Relaxed structures: P63/m Nb3Te4(10-10) on F-43m InSb(110)

3 cells of Nb3Te4(10-10) on 4 of InSb(110), with [1-213] along [1-1-1]; the film is strained by +3.3% and −0.9% in the plane and −1.6% along its normal. The learned potential PET-MAD placed the film on the substrate, for up to three pairs of terminations. DFT then relaxed up to 6 Å on each side of the interface, with the rest of the substrate held and the rest of the film rigid, and the same atoms of each slab alone.

The interface (40 In, 36 Nb, 40 Sb and 48 Te atoms), relaxed in r2SCAN+rVV10:
164
Lattice="9.2313 6.5275 0 -9.2313 6.5275 0 0 0 53.76" pbc="T T F"
Sb -4.616 5.098 6.904
Sb 0 5.098 6.904
Sb 4.616 5.098 6.904
Sb 0 11.625 6.904
In -2.311 3.734 7.721
In 2.305 3.734 7.721
In -2.311 10.262 7.721
In 2.305 10.262 7.721
In -4.609 6.472 9.405
In 0.006 6.472 9.405
In 4.622 6.472 9.405
In 0.006 13 9.405
Sb -6.917 8.11 9.499
Sb -2.302 8.11 9.499
Sb 2.314 8.11 9.499
Sb 6.93 8.11 9.499
In -2.308 3.264 11.773
In 2.308 3.264 11.773
Sb -4.616 4.896 11.773
Sb 0 4.896 11.773
Sb 4.616 4.896 11.773
In -2.308 9.791 11.773
In 2.308 9.791 11.773
Sb 0 11.423 11.773
In 0 0 14.081
Sb -2.308 1.632 14.081
Sb 2.308 1.632 14.081
In -4.616 6.527 14.081
In 0 6.528 14.081
In 4.616 6.527 14.081
Sb -2.308 8.159 14.081
Sb 2.308 8.159 14.081
In -2.308 3.264 16.389
In 2.308 3.264 16.389
Sb -4.616 4.896 16.389
Sb 0 4.896 16.389
Sb 4.616 4.896 16.389
In -2.308 9.791 16.389
In 2.308 9.791 16.389
Sb 0 11.423 16.389
In 0 0 18.697
Sb -2.308 1.632 18.697
Sb 2.308 1.632 18.697
In -4.616 6.527 18.697
In 0 6.528 18.697
In 4.616 6.527 18.697
Sb -2.308 8.159 18.697
Sb 2.308 8.159 18.697
In -2.308 3.264 21.005
In 2.308 3.264 21.005
Sb -4.616 4.896 21.005
Sb 0 4.896 21.005
Sb 4.616 4.896 21.005
In -2.308 9.791 21.005
In 2.308 9.791 21.005
Sb 0 11.423 21.005
In 0 0 23.313
Sb -2.308 1.632 23.313
Sb 2.308 1.632 23.313
In -4.616 6.527 23.313
In 0 6.528 23.313
In 4.616 6.527 23.313
Sb -2.308 8.159 23.313
Sb 2.308 8.159 23.313
In -2.342 9.972 25.43
In 2.227 3.268 25.643
Sb -0.176 4.849 25.629
Sb 4.517 4.922 25.554
Sb 0.06 11.399 25.586
Sb -4.562 4.834 25.679
In 2.338 9.693 25.713
In -2.383 3.004 25.802
In -0.051 0.474 27.395
In -4.486 7.039 27.51
In -0.241 6.669 27.766
Sb -2.295 8.91 28.023
Sb 2.301 1.817 28.051
In 4.965 5.977 28.128
Sb 2.239 8.053 28.134
Sb 6.838 8.184 28.309
Nb 0.009 8.474 30.134
Nb -3.033 10.52 30.244
Nb 3.015 6.383 30.294
Te 1.487 4.132 30.497
Te -1.567 6.149 30.534
Te -4.658 8.357 30.701
Te 5.465 6.373 31.616
Te -0.652 10.746 31.569
Te 2.352 8.663 31.697
Nb 3.815 4.131 32.032
Nb -2.237 8.419 32.046
Nb 0.746 6.371 32.077
Te 2.365 2.026 33.627
Te -0.692 4.202 33.621
Te -3.761 6.352 33.625
Te 8.212 7.022 34.149
Te 5.127 9.181 34.15
Te -3.43 10.11 34.142
Te 2.717 5.792 34.151
Te -0.375 7.972 34.183
Te 2.067 11.392 34.166
Nb 5.529 6.46 34.639
Nb -0.622 10.834 34.649
Nb 2.414 8.671 34.654
Nb 0.52 2.647 35.619
Nb -2.557 4.823 35.619
Nb -5.634 6.999 35.619
Nb 3.374 3.46 35.779
Nb 0.297 5.635 35.779
Nb -2.78 7.811 35.779
Nb 7.614 6.184 36.745
Nb 4.537 8.36 36.745
Nb 1.46 10.536 36.745
Te -1.902 2.509 37.224
Te -4.979 4.684 37.224
Te 4.91 5.639 37.232
Te -8.056 6.86 37.224
Te 1.833 7.815 37.232
Te -1.244 9.991 37.232
Te 1.512 4.105 37.777
Te -1.565 6.281 37.777
Te -4.642 8.457 37.777
Nb 0.016 1.965 39.329
Nb -3.061 4.14 39.329
Nb -6.138 6.316 39.329
Te 7.665 6.233 39.726
Te 4.588 8.409 39.726
Te 1.51 10.585 39.726
Te 2.377 2.045 40.833
Te -0.7 4.221 40.833
Te -3.777 6.396 40.833
Nb -2.281 1.965 41.226
Nb -5.358 4.141 41.226
Nb -8.435 6.317 41.226
Te 5.516 6.461 42.892
Te 2.439 8.637 42.892
Te -0.638 10.813 42.892
Te 2.13 4.943 43.153
Te -0.947 7.118 43.153
Te -4.024 9.294 43.153
Te -0.298 1.509 43.326
Te -3.375 3.685 43.326
Te -6.452 5.861 43.326
Nb 2.494 2.197 43.757
Nb -0.583 4.372 43.757
Nb -3.66 6.548 43.757
Nb 6.684 4.854 44.853
Nb 3.607 7.029 44.853
Nb 0.53 9.205 44.853
Nb 6.57 7.956 44.964
Nb 3.493 10.132 44.964
Nb 0.416 12.308 44.964
Nb 1.609 4.207 45.706
Nb -1.468 6.383 45.706
Nb -4.545 8.559 45.706
Te 2.018 1.521 46.448
Te -1.059 3.696 46.448
Te -4.136 5.872 46.448
Te 4.306 4.754 46.588
Te 1.229 6.93 46.588
Te -1.848 9.106 46.588
Te 7.747 6.356 46.903
Te 4.67 8.532 46.903
Te 1.593 10.708 46.903

The strained slab of P63/m Nb3Te4(10-10) alone (36 Nb and 48 Te atoms), relaxed in r2SCAN+rVV10:
84
Lattice="9.2313 6.5275 0 -9.2313 6.5275 0 0 0 30.24" pbc="T T F"
Te 1.42 3.962 6.833
Te -1.657 6.138 6.833
Nb 2.959 6.14 6.804
Te -4.734 8.313 6.833
Nb -0.118 8.316 6.804
Nb -3.195 10.492 6.804
Te 5.409 6.343 8.072
Te 2.332 8.518 8.072
Te -0.745 10.694 8.072
Nb 3.779 4.037 8.427
Nb 0.702 6.213 8.427
Nb -2.375 8.388 8.427
Te 2.332 1.969 10.084
Te -0.745 4.145 10.084
Te -3.822 6.321 10.084
Te 2.663 5.727 10.613
Te 8.163 6.968 10.615
Te -0.414 7.903 10.613
Te 5.086 9.144 10.615
Te -3.491 10.079 10.613
Te 2.009 11.319 10.615
Nb 5.467 6.423 11.111
Nb 2.39 8.599 11.111
Nb -0.687 10.775 11.111
Nb 0.475 2.602 12.082
Nb -2.602 4.778 12.082
Nb -5.679 6.954 12.082
Nb 3.329 3.414 12.242
Nb 0.252 5.59 12.242
Nb -2.826 7.766 12.242
Nb 7.569 6.139 13.208
Nb 4.492 8.315 13.208
Nb 1.415 10.491 13.208
Te -1.947 2.463 13.687
Te -5.024 4.639 13.687
Te 4.864 5.594 13.695
Te -8.101 6.815 13.687
Te 1.787 7.77 13.695
Te -1.29 9.946 13.695
Te 1.467 4.06 14.24
Te -1.61 6.236 14.24
Te -4.687 8.412 14.24
Nb -0.029 1.919 15.793
Nb -3.106 4.095 15.793
Nb -6.183 6.271 15.793
Te 7.619 6.188 16.189
Te 4.542 8.364 16.189
Te 1.465 10.54 16.189
Te 2.332 1.999 17.297
Te -0.745 4.175 17.297
Te -3.822 6.351 17.297
Nb -2.326 1.92 17.69
Nb -5.403 4.096 17.69
Nb -8.48 6.272 17.69
Te 5.471 6.416 19.355
Te 2.394 8.592 19.355
Te -0.683 10.767 19.355
Te 2.085 4.897 19.617
Te -0.992 7.073 19.617
Te -4.069 9.249 19.617
Te -0.343 1.464 19.789
Te -3.42 3.64 19.789
Te -6.497 5.815 19.789
Nb 2.449 2.151 20.22
Nb -0.628 4.327 20.22
Nb -3.705 6.503 20.22
Nb 6.639 4.808 21.316
Nb 3.562 6.984 21.316
Nb 0.484 9.16 21.316
Nb 6.525 7.911 21.427
Nb 3.448 10.087 21.427
Nb 0.371 12.263 21.427
Nb 1.564 4.161 22.169
Nb -1.513 6.337 22.169
Nb -4.59 8.513 22.169
Te 1.973 1.475 22.912
Te -1.104 3.651 22.912
Te -4.181 5.827 22.912
Te 4.261 4.708 23.052
Te 1.184 6.884 23.052
Te -1.893 9.06 23.052
Te 7.702 6.31 23.366
Te 4.625 8.486 23.366
Te 1.548 10.662 23.366

The interface (40 In, 36 Nb, 40 Sb and 48 Te atoms), relaxed in r2SCAN+rVV10:
164
Lattice="9.2313 6.5275 0 -9.2313 6.5275 0 0 0 53.76" pbc="T T F"
Sb -4.616 5.098 6.857
Sb 0 5.098 6.857
Sb 4.616 5.098 6.857
Sb 0 11.625 6.857
In -2.311 3.734 7.674
In 2.305 3.734 7.674
In -2.311 10.262 7.674
In 2.305 10.262 7.674
In -4.609 6.472 9.358
In 0.006 6.472 9.358
In 4.622 6.472 9.358
In 0.006 13 9.358
Sb -6.917 8.11 9.452
Sb -2.302 8.11 9.452
Sb 2.314 8.11 9.452
Sb 6.93 8.11 9.452
In -2.308 3.264 11.727
In 2.308 3.264 11.727
Sb -4.616 4.896 11.727
Sb 0 4.896 11.727
Sb 4.616 4.896 11.727
In -2.308 9.791 11.727
In 2.308 9.791 11.727
Sb 0 11.423 11.727
In 0 0 14.034
Sb -2.308 1.632 14.034
Sb 2.308 1.632 14.034
In -4.616 6.527 14.034
In 0 6.528 14.034
In 4.616 6.527 14.034
Sb -2.308 8.159 14.034
Sb 2.308 8.159 14.034
In -2.308 3.264 16.342
In 2.308 3.264 16.342
Sb -4.616 4.896 16.342
Sb 0 4.896 16.342
Sb 4.616 4.896 16.342
In -2.308 9.791 16.342
In 2.308 9.791 16.342
Sb 0 11.423 16.342
In 0 0 18.65
Sb -2.308 1.632 18.65
Sb 2.308 1.632 18.65
In -4.616 6.527 18.65
In 0 6.528 18.65
In 4.616 6.527 18.65
Sb -2.308 8.159 18.65
Sb 2.308 8.159 18.65
In -2.308 3.264 20.958
In 2.308 3.264 20.958
Sb -4.616 4.896 20.958
Sb 0 4.896 20.958
Sb 4.616 4.896 20.958
In -2.308 9.791 20.958
In 2.308 9.791 20.958
Sb 0 11.423 20.958
In 0 0 23.266
Sb -2.308 1.632 23.266
Sb 2.308 1.632 23.266
In -4.616 6.527 23.266
In 0 6.528 23.266
In 4.616 6.527 23.266
Sb -2.308 8.159 23.266
Sb 2.308 8.159 23.266
Sb -4.584 4.724 25.442
In 2.153 9.927 25.424
Sb 4.534 4.815 25.515
In -2.249 9.954 25.488
In 2.23 3.181 25.585
Sb -0.036 4.851 25.568
Sb -0.036 11.636 25.708
In -2.268 3.058 25.818
In -4.832 6.803 27.246
In 4.556 6.902 27.36
In 0.282 6.797 27.576
Sb -2.298 8.026 27.632
Sb 2.402 8.602 27.866
Sb 2.175 1.728 27.959
Sb 6.92 8.034 28.249
In 0.044 12.83 28.398
Te 3.482 3.912 30.269
Te 0.373 5.949 30.406
Te -2.698 8.246 30.515
Te 6.881 5.404 30.736
Te -3.126 4.385 30.828
Te 3.806 7.559 30.825
Te 0.708 9.747 30.756
Te 0.038 2.173 30.928
Te -6.188 6.518 30.885
Nb 6.555 8.212 31.421
Nb 3.449 10.353 31.531
Nb 0.37 12.477 31.489
Nb 1.645 4.354 32.276
Nb -1.502 6.568 32.308
Nb -4.715 8.862 32.265
Nb 4.499 5.31 32.491
Nb 1.441 7.489 32.461
Nb -1.606 9.747 32.488
Nb -0.555 1.45 33.534
Nb -3.643 3.648 33.501
Nb -6.672 5.757 33.54
Te -0.819 4.316 33.949
Te -3.897 6.518 33.946
Te 2.252 2.118 33.978
Te 5.986 7.437 34.016
Te 2.906 9.566 34.099
Te -0.162 11.782 34.09
Te 2.579 5.861 34.433
Te -0.483 8.054 34.417
Te -3.574 10.222 34.431
Nb 1.14 3.838 36.075
Nb -1.937 6.014 36.075
Nb -5.014 8.19 36.075
Te -0.443 1.579 36.472
Te -3.52 3.755 36.472
Te -6.597 5.931 36.472
Te 3.501 3.918 37.579
Te 0.424 6.094 37.579
Te -2.653 8.27 37.579
Nb 1.92 1.663 37.972
Nb -1.157 3.839 37.972
Nb -4.234 6.015 37.972
Te 6.581 8.22 39.533
Te 3.504 10.396 39.533
Te 0.427 12.571 39.533
Te 0.759 3.291 40.078
Te 6.259 4.509 40.081
Te -2.318 5.467 40.078
Te 3.182 6.685 40.081
Te -5.396 7.643 40.078
Te 0.105 8.861 40.081
Nb 3.553 3.962 40.566
Nb 0.476 6.138 40.566
Nb -2.601 8.313 40.566
Nb 7.798 6.697 41.529
Nb 4.721 8.872 41.529
Nb 1.644 11.048 41.529
Nb -1.656 3.157 41.689
Nb -4.733 5.333 41.689
Nb -7.811 7.509 41.689
Nb 2.58 5.861 42.656
Nb -0.497 8.036 42.656
Nb -3.574 10.212 42.656
Te 5.378 6.549 43.132
Te 2.301 8.725 43.132
Te -0.776 10.901 43.132
Te 2.962 3.138 43.159
Te -0.115 5.314 43.159
Te -3.192 7.49 43.159
Te -0.437 1.614 43.68
Te -3.514 3.789 43.68
Te -6.591 5.965 43.68
Nb 7.312 6.024 45.26
Nb 4.234 8.2 45.26
Nb 1.157 10.375 45.26
Te 2.593 5.873 45.714
Te -0.484 8.049 45.714
Te -3.561 10.225 45.714
Te 6.626 8.322 46.842
Te 3.549 10.498 46.842
Te 0.472 12.674 46.842
Nb 5.093 6.144 46.9
Nb 2.016 8.32 46.9
Nb -1.061 10.496 46.9

The strained slab of P63/m Nb3Te4(10-10) alone (36 Nb and 48 Te atoms), relaxed in r2SCAN+rVV10:
84
Lattice="9.2313 6.5275 0 -9.2313 6.5275 0 0 0 30.24" pbc="T T F"
Te 3.393 3.82 6.837
Te 0.316 5.996 6.836
Te -2.761 8.172 6.836
Te 6.818 5.398 7.217
Te 3.74 7.574 7.217
Te 0.663 9.75 7.215
Te -0.122 2.109 7.345
Te -3.199 4.285 7.346
Te -6.276 6.462 7.346
Nb 6.439 8.124 8.055
Nb 3.362 10.301 8.055
Nb 0.285 12.476 8.055
Nb 1.481 4.381 8.781
Nb -1.595 6.559 8.781
Nb -4.673 8.732 8.781
Nb 4.446 5.308 8.934
Nb 1.368 7.485 8.934
Nb -1.704 9.658 8.933
Nb -0.627 1.398 10.032
Nb -3.705 3.574 10.033
Nb -6.781 5.751 10.033
Te 2.187 2.113 10.427
Te -0.89 4.289 10.427
Te -3.967 6.464 10.427
Te 5.905 7.368 10.623
Te 2.827 9.545 10.623
Te -0.249 11.72 10.623
Te 2.522 5.853 10.885
Te -0.555 8.027 10.887
Te -3.631 10.204 10.884
Nb 1.095 3.84 12.545
Nb -1.982 6.016 12.545
Nb -5.059 8.192 12.545
Te -0.487 1.581 12.942
Te -3.564 3.757 12.942
Te -6.642 5.933 12.942
Te 3.457 3.92 14.049
Te 0.379 6.096 14.049
Te -2.698 8.272 14.049
Nb 1.875 1.665 14.442
Nb -1.202 3.841 14.442
Nb -4.279 6.017 14.442
Te 6.537 8.222 16.003
Te 3.459 10.398 16.003
Te 0.382 12.574 16.003
Te 0.714 3.294 16.548
Te -2.363 5.469 16.548
Te -5.44 7.645 16.548
Te 6.214 4.512 16.551
Te 3.137 6.688 16.551
Te 0.06 8.863 16.551
Nb 3.509 3.964 17.037
Nb 0.431 6.14 17.037
Nb -2.646 8.316 17.037
Nb 7.753 6.699 17.999
Nb 4.676 8.875 17.999
Nb 1.599 11.05 17.999
Nb 1.376 0.984 18.159
Nb -1.701 3.159 18.159
Nb -4.778 5.335 18.159
Nb 2.535 5.863 19.126
Nb -0.542 8.039 19.126
Nb -3.619 10.215 19.126
Te 2.917 3.14 19.629
Te -0.16 5.316 19.629
Te 5.333 6.552 19.602
Te -3.237 7.492 19.629
Te 2.256 8.727 19.602
Te -0.821 10.903 19.602
Te -0.482 1.616 20.15
Te -3.559 3.792 20.15
Te -6.636 5.968 20.15
Nb 7.267 6.026 21.73
Nb 4.19 8.202 21.73
Nb 1.113 10.378 21.73
Te 2.548 5.876 22.184
Te -0.529 8.052 22.184
Te -3.606 10.227 22.184
Te 6.582 8.324 23.312
Te 3.505 10.5 23.312
Te 0.427 12.676 23.312
Nb 5.048 6.147 23.37
Nb 1.971 8.323 23.37
Nb -1.106 10.498 23.37
